Relaxed point defects in BiGaO3 (R3c)

Each is one defect in a periodic cell, named by the atoms that it adds and removes. Nearby atoms may have rearranged, and its site needn't be the most stable one. Unless it was free, the lattice is the bulk crystal's, which may come from another functional.

One Bi vacancy (Bi15Ga16O48, net moment 2.5 μB), relaxed in r2SCAN:
79
Lattice="5.5282 9.5751 0 0 -19.1501 0 0 6.3834 -9.1618" pbc="T T T"
Ga 0 -6.383 -8.375
Ga 2.882 -1.626 -8.367
Ga 2.679 7.892 -8.367
Ga 5.495 12.884 -8.367
O 1.264 -7.608 -7.512
O 3.877 -6.958 -7.482
O 0.428 -4.676 -7.512
O 1.095 -1.972 -7.538
O 3.092 0.122 -7.482
O 1.16 1.934 -7.538
O 3.836 2.709 -7.512
O 4.088 6.837 -7.482
O 3.274 9.613 -7.538
O 1.27 -11.614 -7.178
O 3.895 -2.668 -7.178
O 0.363 4.707 -7.178
Bi 0.082 -9.7 -6.915
Bi 2.831 -4.654 -6.915
Bi 2.615 4.779 -6.915
Bi 0 0 -6.805
Ga 0 -12.767 -6.196
Ga 2.75 -7.972 -6.13
Ga 0.001 -3.208 -6.13
Ga 2.778 1.605 -6.13
O 1.511 -9.178 -5.262
O 1.665 -3.677 -5.262
O 2.352 3.28 -5.262
O 2.276 -6.327 -5.218
O 1.474 0.506 -5.182
O 4.439 1.192 -5.218
O 4.341 5.134 -5.218
O 5.229 8.045 -5.182
O 4.353 10.599 -5.182
O 4.223 -4.341 -5.122
O 5.186 -1.487 -5.122
O 1.648 5.827 -5.122
Bi 0 -6.383 -4.632
Bi 5.47 -6.343 -4.559
Bi 2.828 -1.566 -4.559
Bi 2.758 7.909 -4.559
Ga 0.094 -9.564 -3.815
Ga 2.707 -4.712 -3.815
Ga 2.727 4.701 -3.815
Ga 0 0 -3.702
O 0.463 -7.852 -3.015
O 1.04 -5.248 -3.015
O 4.025 3.525 -3.015
O 1.103 -14.961 -2.872
O 1.348 -10.714 -2.872
O 3.957 -10.259 -2.857
O 3.91 -5.89 -2.907
O 3.077 -3.05 -2.872
O 1.378 -1.018 -2.857
O 4.001 -0.441 -2.907
O 0.193 1.703 -2.857
O 3.146 6.331 -2.907
Bi 0 -12.767 -2.274
Bi 2.888 -7.911 -2.257
Bi 2.761 1.455 -2.257
Bi 5.408 6.456 -2.257
Ga 0 -6.383 -1.601
Ga 0.067 -16.025 -1.415
Ga 2.788 -11.079 -1.415
Ga 2.672 -1.621 -1.415
O 1.627 -6.861 -0.724
O 4.301 2.022 -0.724
O 5.128 4.839 -0.724
O 1.482 -12.305 -0.62
O 4.181 -7.39 -0.561
O 5.187 -4.706 -0.62
O 4.388 -2.139 -0.62
O 2.566 0.074 -0.561
O 4.31 7.315 -0.561
O 2.397 -9.454 -0.516
O 1.46 -2.772 -0.516
O 1.671 2.651 -0.516
Bi 2.766 -4.861 -0.056
Bi 5.464 0.035 -0.056
Bi 2.827 4.825 -0.056
